Relaxed structures: Pbcn Mo2C(010) on P-1 HfZrO4(101) [baddeleyite (-101)]

3 cells of Mo2C(010) on 2 of HfZrO4(101), with [001] along [010]; the film is strained by −0.3% and −4.9% in the plane and +3.0% along its normal. The learned potential PET-MAD placed the film on the substrate, for up to three pairs of terminations. DFT then relaxed up to 6 Å on each side of the interface, with the rest of the substrate held and the rest of the film rigid, and the same atoms of each slab alone.

The strained slab of Pbcn Mo2C(010) alone (24 C and 48 Mo atoms), relaxed in r2SCAN+rVV10:
72
Lattice="5.1936 0 0 0.0019 13.476 0 0 0 25.6" pbc="T T F"
C 3.038 2.312 7.275
C 3.039 6.804 7.275
C 3.04 11.296 7.275
Mo 4.776 1.395 7.488
Mo 1.302 3.233 7.489
Mo 4.777 5.887 7.488
Mo 1.303 7.724 7.489
Mo 4.777 10.379 7.488
Mo 1.304 12.217 7.489
C 0.442 0.068 8.864
C 0.443 4.56 8.864
C 0.443 9.052 8.864
Mo 2.146 1.241 9.006
Mo 3.933 3.385 9.005
Mo 2.146 5.733 9.006
Mo 3.934 7.877 9.005
Mo 2.147 10.225 9.006
Mo 3.934 12.369 9.005
Mo 4.753 1.233 10.429
Mo 1.326 3.393 10.429
Mo 4.753 5.725 10.429
Mo 1.326 7.885 10.429
Mo 4.754 10.217 10.429
Mo 1.327 12.377 10.429
C 3.039 0.067 10.49
C 3.039 4.559 10.49
C 3.04 9.051 10.49
C 0.443 2.313 12.032
C 0.443 6.805 12.032
C 0.444 11.297 12.032
Mo 2.154 1.163 12.052
Mo 3.924 3.463 12.052
Mo 2.155 5.655 12.052
Mo 3.925 7.955 12.052
Mo 2.156 10.147 12.052
Mo 3.925 12.447 12.052
Mo 4.761 1.168 13.555
C 3.04 2.313 13.569
Mo 1.317 3.457 13.558
Mo 4.762 5.66 13.555
C 3.04 6.805 13.569
Mo 1.318 7.949 13.558
Mo 4.762 10.152 13.555
C 3.041 11.297 13.569
Mo 1.319 12.441 13.558
C 0.441 0.067 15.123
Mo 2.155 1.206 15.134
Mo 3.921 3.42 15.135
C 0.442 4.559 15.123
Mo 2.155 5.698 15.134
Mo 3.922 7.912 15.135
C 0.442 9.051 15.123
Mo 2.156 10.19 15.134
Mo 3.922 12.404 15.135
C 3.037 0.069 16.682
Mo 4.759 1.222 16.651
Mo 1.318 3.405 16.652
C 3.037 4.561 16.682
Mo 4.76 5.714 16.651
Mo 1.318 7.897 16.652
C 3.038 9.053 16.682
Mo 4.76 10.206 16.651
Mo 1.319 12.389 16.652
Mo 2.146 1.349 18.063
Mo 3.929 3.279 18.061
Mo 2.147 5.841 18.063
Mo 3.929 7.771 18.061
Mo 2.148 10.333 18.063
Mo 3.93 12.263 18.061
C 0.441 2.313 18.335
C 0.442 6.805 18.335
C 0.443 11.297 18.335

The interface (24 C, 20 Hf, 48 Mo, 80 O and 20 Zr atoms), relaxed in r2SCAN+rVV10:
192
Lattice="5.1936 0 0 0.0019 13.476 0 0 0 46.08" pbc="T T F"
O 3.058 5.844 7.138
O 3.059 12.582 7.138
O 3.867 2.094 8.039
O 3.868 8.832 8.039
Hf 2.816 4.057 8.065
Hf 2.817 10.795 8.065
O 1.419 2.438 8.244
O 1.42 9.175 8.244
Hf 2.558 0.579 8.447
Hf 2.559 7.317 8.447
O 1.662 5.322 9.078
O 1.663 12.06 9.078
O 4.304 4.267 9.307
O 4.305 11.005 9.307
Zr 5.082 2.293 9.741
Zr 5.083 9.031 9.741
O 3.954 0.296 9.951
O 3.955 7.034 9.951
O 1.316 0.764 10.268
O 1.317 7.502 10.268
Zr 0.256 5.556 10.491
Zr 0.257 12.294 10.491
O 0.926 3.598 11.027
O 0.927 10.336 11.027
O 3.525 2.464 11.231
O 3.526 9.202 11.231
Hf 2.854 0.568 11.857
Hf 2.855 7.306 11.857
O 3.876 5.305 12.02
O 3.877 12.043 12.02
O 1.389 5.781 12.284
O 1.39 12.519 12.284
Hf 2.434 3.766 12.389
Hf 2.435 10.504 12.389
O 1.78 1.837 13.031
O 1.781 8.575 13.031
O 4.367 0.728 13.222
O 4.368 7.466 13.222
Zr 5.013 5.521 13.867
Zr 5.015 12.259 13.867
O 3.96 3.54 14.007
O 3.961 10.278 14.007
O 1.311 4.016 14.25
O 1.312 10.754 14.25
Zr 0.258 2.035 14.389
Zr 0.259 8.773 14.389
O 0.903 0.089 15.035
O 0.904 6.827 15.035
O 3.492 5.718 15.225
O 3.493 12.456 15.225
Hf 2.841 3.766 15.837
Hf 2.842 10.504 15.837
O 3.875 1.782 15.985
O 3.876 8.52 15.985
O 1.383 2.268 16.24
O 1.383 9.006 16.24
Hf 2.417 0.285 16.388
Hf 2.418 7.023 16.388
O 1.767 5.07 16.999
O 1.768 11.808 16.999
O 4.354 3.961 17.19
O 4.355 10.699 17.19
Zr 5 2.016 17.835
Zr 5.001 8.754 17.835
O 3.946 0.034 17.975
O 3.947 6.772 17.975
O 1.298 0.511 18.218
O 1.299 7.249 18.218
Zr 0.245 5.267 18.357
Zr 0.246 12.005 18.357
O 0.891 3.322 19.003
O 0.892 10.06 19.003
O 3.478 2.213 19.194
O 3.479 8.951 19.194
Hf 2.828 0.261 19.805
Hf 2.829 6.998 19.805
O 3.863 5.015 19.953
O 3.864 11.753 19.953
O 1.37 5.501 20.208
O 1.371 12.239 20.208
Hf 2.404 3.517 20.356
Hf 2.405 10.255 20.356
O 1.754 1.565 20.967
O 1.755 8.303 20.967
O 4.341 0.456 21.158
O 4.342 7.194 21.158
Zr 4.97 5.229 21.79
Zr 5.075 12.056 21.865
O 3.923 3.273 21.955
O 3.944 10.1 22.01
O 1.279 3.733 22.187
O 1.329 10.521 22.164
Zr 0.26 1.773 22.35
Zr 0.229 8.5 22.317
O 0.855 6.552 22.889
O 1.113 13.329 22.851
O 3.481 5.455 23.18
Hf 2.813 3.49 23.792
Hf 2.798 10.167 23.768
O 4.006 12.071 23.837
O 3.92 1.486 23.892
O 3.912 8.291 24.034
O 1.423 8.724 23.99
O 1.373 1.969 24.178
Hf 2.309 6.781 24.251
Hf 2.434 0.065 24.498
O 1.651 11.559 24.649
O 1.623 4.824 24.8
O 4.31 3.698 25.159
O 3.551 10.208 25.826
Zr 0.049 11.5 25.838
Zr 5.07 1.864 25.855
O 3.57 6.381 25.95
O 1.016 7.088 25.943
O 0.857 13.469 26.027
Zr 0.134 5.207 26.087
O 3.441 0.623 26.245
Zr 4.471 8.345 26.165
O 1.787 2.648 26.614
O 0.917 9.725 26.626
Mo 2.73 10.741 27.798
C 4.559 2.813 27.932
Mo 2.876 1.703 28.032
Mo 2.898 6.35 28.011
C 4.491 11.764 27.993
C 4.687 7.377 28.132
Mo 1.34 8.308 28.131
Mo 1.13 12.795 28.127
Mo 1.167 3.735 28.199
C 2.036 0.553 29.544
C 2.083 5.067 29.518
C 2.075 9.628 29.513
Mo 3.763 3.869 29.61
Mo 0.325 6.166 29.57
Mo 3.745 12.843 29.615
Mo 0.303 1.69 29.666
Mo 3.754 8.372 29.685
Mo 0.321 10.728 29.665
C 4.612 0.536 31.14
Mo 2.909 1.706 31.077
Mo 1.171 3.896 31.113
C 4.642 5.053 31.129
Mo 2.934 6.209 31.069
Mo 1.174 8.391 31.078
C 4.644 9.544 31.147
Mo 2.916 10.695 31.099
Mo 1.14 12.851 31.073
Mo 0.322 1.651 32.697
C 2.043 2.794 32.685
Mo 3.758 3.939 32.68
Mo 0.326 6.145 32.693
C 2.037 7.289 32.677
Mo 3.755 8.437 32.693
Mo 0.32 10.643 32.7
C 2.035 11.792 32.687
Mo 3.741 12.943 32.711
Mo 2.912 1.657 34.205
C 4.635 2.8 34.215
Mo 1.163 3.946 34.202
Mo 2.913 6.149 34.205
C 4.636 7.292 34.215
Mo 1.164 8.438 34.202
Mo 2.913 10.641 34.205
C 4.636 11.784 34.215
Mo 1.164 12.93 34.202
C 2.036 0.555 35.769
Mo 0.322 1.694 35.781
Mo 3.75 3.908 35.78
C 2.037 5.047 35.769
Mo 0.323 6.186 35.781
Mo 3.751 8.4 35.78
C 2.037 9.539 35.769
Mo 0.324 10.678 35.781
Mo 3.752 12.892 35.78
C 4.632 0.552 37.329
Mo 2.912 1.709 37.299
Mo 1.161 3.892 37.297
C 4.633 5.045 37.329
Mo 2.913 6.201 37.299
Mo 1.162 8.384 37.297
C 4.633 9.537 37.329
Mo 2.914 10.693 37.299
Mo 1.162 12.876 37.297
Mo 0.33 1.834 38.708
Mo 3.742 3.765 38.71
Mo 0.331 6.326 38.708
Mo 3.743 8.257 38.71
Mo 0.331 10.818 38.708
Mo 3.743 12.749 38.71
C 2.036 2.8 38.981
C 2.037 7.292 38.981
C 2.038 11.784 38.981

The interface (24 C, 20 Hf, 48 Mo, 80 O and 20 Zr atoms), relaxed in r2SCAN+rVV10:
192
Lattice="5.1936 0 0 0.0019 13.476 0 0 0 46.08" pbc="T T F"
O 4.848 0.855 7.04
O 4.849 7.593 7.04
O 4.019 3.836 7.963
Zr 5.077 5.802 7.984
O 4.02 10.574 7.963
Zr 5.077 12.54 7.984
O 1.297 4.189 8.178
O 1.298 10.927 8.178
Zr 0.15 2.324 8.363
Zr 0.151 9.062 8.363
O 1.014 0.339 9.028
O 1.015 7.077 9.028
O 3.562 6.022 9.217
O 3.563 12.759 9.217
Hf 2.811 4.038 9.66
Hf 2.812 10.777 9.66
O 3.916 2.04 9.869
O 3.916 8.778 9.869
O 1.409 2.516 10.198
O 1.41 9.254 10.198
Hf 2.447 0.568 10.411
Hf 2.448 7.306 10.411
O 1.786 5.343 10.938
O 1.787 12.081 10.938
O 4.363 4.213 11.129
O 4.364 10.951 11.129
Zr 5.024 2.322 11.795
Zr 5.025 9.059 11.795
O 3.986 0.323 11.945
O 3.987 7.061 11.945
O 1.322 0.786 12.194
O 1.323 7.524 12.194
Zr 0.268 5.521 12.299
Zr 0.269 12.259 12.299
O 0.917 3.595 12.971
O 0.918 10.333 12.971
O 3.504 2.486 13.162
O 3.505 9.224 13.162
Hf 2.853 0.533 13.773
Hf 2.854 7.271 13.773
O 3.889 5.287 13.921
O 3.89 12.025 13.921
O 1.396 5.774 14.176
O 1.397 12.512 14.176
Hf 2.43 3.79 14.324
Hf 2.431 10.528 14.324
O 1.78 1.837 14.936
O 1.781 8.575 14.936
O 4.367 0.728 15.126
O 4.368 7.466 15.126
Zr 5.013 5.521 15.771
Zr 5.015 12.259 15.771
O 3.96 3.54 15.911
O 3.961 10.278 15.911
O 1.311 4.016 16.154
O 1.312 10.754 16.154
Zr 0.258 2.035 16.294
Zr 0.259 8.773 16.294
O 0.903 0.089 16.939
O 0.904 6.827 16.939
O 3.492 5.718 17.13
O 3.493 12.456 17.13
Hf 2.841 3.766 17.741
Hf 2.842 10.504 17.741
O 3.875 1.782 17.889
O 3.876 8.52 17.889
O 1.383 2.268 18.144
O 1.383 9.006 18.144
Hf 2.417 0.285 18.292
Hf 2.418 7.023 18.292
O 1.767 5.07 18.904
O 1.768 11.808 18.904
O 4.354 3.961 19.094
O 4.355 10.699 19.094
Zr 5 2.016 19.74
Zr 5.001 8.754 19.74
O 3.946 0.034 19.879
O 3.947 6.772 19.879
O 1.298 0.511 20.122
O 1.299 7.249 20.122
Zr 0.245 5.267 20.262
Zr 0.246 12.005 20.262
O 0.891 3.322 20.907
O 0.892 10.06 20.907
O 3.478 2.213 21.098
O 3.479 8.951 21.098
Hf 2.792 0.257 21.745
Hf 2.814 7.028 21.715
O 3.87 5.019 21.828
O 3.911 11.852 21.963
O 1.376 5.506 22.073
O 1.364 12.233 22.133
Hf 2.413 3.546 22.214
Hf 2.398 10.231 22.294
O 1.605 1.568 22.722
O 1.728 8.334 22.856
O 4.355 7.187 23.013
O 3.929 0.401 23.649
Zr 5.02 5.251 23.646
O 3.955 3.261 23.782
Zr 5 11.934 23.849
O 3.9 10.037 23.874
O 1.34 3.766 23.994
O 1.273 10.444 24.162
Zr 0.303 1.813 24.252
Zr 0.143 8.47 24.296
O 0.934 6.573 24.718
O 1.081 13.29 24.749
O 3.518 5.458 25.035
O 3.69 11.931 25.527
Hf 2.844 3.621 25.609
O 3.669 8.167 25.618
Hf 2.86 0.317 25.72
O 1.679 1.977 25.747
Hf 2.707 10.044 25.791
O 4.246 2.001 26.034
Hf 2.309 6.668 26.179
O 1.221 8.617 26.157
O 1.206 4.673 26.414
O 1.114 11.365 26.86
C 3.34 5.16 27.912
C 3.106 0.411 27.962
C 3.203 9.722 27.997
Mo 4.657 1.742 28.142
Mo 4.874 10.773 28.204
Mo 1.627 4.006 28.283
Mo 4.926 6.304 28.305
Mo 1.522 8.515 28.271
Mo 1.528 12.741 28.293
C 0.573 0.645 29.509
Mo 2.29 1.79 29.515
Mo 4.082 3.891 29.529
Mo 2.381 6.308 29.528
C 0.626 5.113 29.628
Mo 4.045 8.453 29.572
C 0.571 9.625 29.624
Mo 4.075 12.907 29.604
Mo 2.334 10.749 29.749
C 3.178 2.847 31.14
Mo 4.925 1.694 31.19
Mo 1.469 4.029 31.229
Mo 4.905 6.192 31.209
C 3.182 7.362 31.172
Mo 1.461 8.529 31.247
Mo 4.926 10.709 31.218
C 3.207 11.897 31.226
Mo 1.446 13.033 31.208
Mo 2.326 1.724 32.715
C 0.592 2.86 32.697
Mo 4.06 4.009 32.699
Mo 2.318 6.214 32.714
C 0.582 7.349 32.704
Mo 4.057 8.505 32.712
Mo 2.31 10.707 32.728
C 0.595 11.865 32.713
Mo 4.076 13.01 32.722
C 3.19 0.623 34.29
Mo 4.913 1.764 34.282
Mo 1.469 3.971 34.289
C 3.19 5.115 34.29
Mo 4.914 6.256 34.282
Mo 1.469 8.463 34.289
C 3.191 9.607 34.29
Mo 4.914 10.748 34.282
Mo 1.47 12.955 34.289
C 0.593 0.627 35.803
Mo 2.336 1.766 35.811
Mo 4.046 3.971 35.811
C 0.593 5.119 35.803
Mo 2.337 6.258 35.811
Mo 4.047 8.463 35.811
C 0.594 9.611 35.803
Mo 2.337 10.75 35.811
Mo 4.048 12.955 35.811
Mo 4.907 1.678 37.412
C 3.195 2.87 37.438
Mo 1.481 4.059 37.407
Mo 4.908 6.17 37.412
C 3.196 7.362 37.438
Mo 1.482 8.551 37.407
Mo 4.908 10.662 37.412
C 3.197 11.854 37.438
Mo 1.483 13.043 37.407
Mo 2.16 1.669 38.692
Mo 4.232 4.069 38.693
Mo 2.16 6.162 38.692
Mo 4.232 8.56 38.693
Mo 2.161 10.653 38.692
Mo 4.233 13.053 38.693
C 0.599 2.869 39.045
C 0.599 7.361 39.045
C 0.6 11.853 39.045

The strained slab of Pbcn Mo2C(010) alone (24 C and 48 Mo atoms), relaxed in r2SCAN+rVV10:
72
Lattice="5.1936 0 0 0.0019 13.476 0 0 0 25.6" pbc="T T F"
C 3.233 0.612 7.289
C 3.234 5.104 7.289
C 3.235 9.596 7.289
Mo 4.801 1.824 7.609
Mo 1.667 3.892 7.61
Mo 4.801 6.316 7.609
Mo 1.667 8.384 7.61
Mo 4.802 10.808 7.61
Mo 1.668 12.876 7.61
C 0.637 0.612 8.859
Mo 2.348 1.807 8.881
Mo 4.12 3.909 8.882
C 0.637 5.104 8.859
Mo 2.349 6.299 8.881
Mo 4.12 8.401 8.882
C 0.638 9.596 8.859
Mo 2.349 10.791 8.881
Mo 4.121 12.893 8.882
Mo 4.986 1.684 10.512
C 3.233 2.858 10.477
Mo 1.481 4.032 10.512
Mo 4.987 6.176 10.512
C 3.234 7.35 10.477
Mo 1.482 8.524 10.512
Mo 4.987 10.668 10.512
C 3.235 11.842 10.477
Mo 1.483 13.016 10.512
Mo 2.368 1.715 12.019
C 0.637 2.859 12.007
Mo 4.099 4 12.019
Mo 2.368 6.207 12.019
C 0.638 7.351 12.007
Mo 4.099 8.492 12.019
Mo 2.369 10.699 12.019
C 0.639 11.843 12.007
Mo 4.1 12.984 12.019
C 3.233 0.612 13.59
Mo 4.956 1.753 13.582
Mo 1.512 3.96 13.589
C 3.234 5.104 13.59
Mo 4.957 6.245 13.582
Mo 1.512 8.452 13.589
C 3.234 9.596 13.59
Mo 4.958 10.737 13.582
Mo 1.513 12.944 13.589
C 0.636 0.616 15.103
Mo 2.379 1.755 15.11
Mo 4.09 3.96 15.111
C 0.637 5.108 15.103
Mo 2.38 6.247 15.11
Mo 4.09 8.452 15.111
C 0.637 9.6 15.103
Mo 2.381 10.739 15.11
Mo 4.091 12.944 15.111
Mo 4.95 1.667 16.712
C 3.239 2.859 16.737
Mo 1.524 4.048 16.706
Mo 4.951 6.159 16.712
C 3.239 7.351 16.737
Mo 1.525 8.54 16.706
Mo 4.952 10.651 16.712
C 3.24 11.843 16.737
Mo 1.526 13.032 16.706
Mo 2.203 1.658 17.992
Mo 4.275 4.057 17.993
Mo 2.203 6.15 17.992
Mo 4.276 8.549 17.993
Mo 2.204 10.642 17.992
Mo 4.276 13.041 17.993
C 0.642 2.858 18.345
C 0.642 7.35 18.345
C 0.643 11.842 18.345
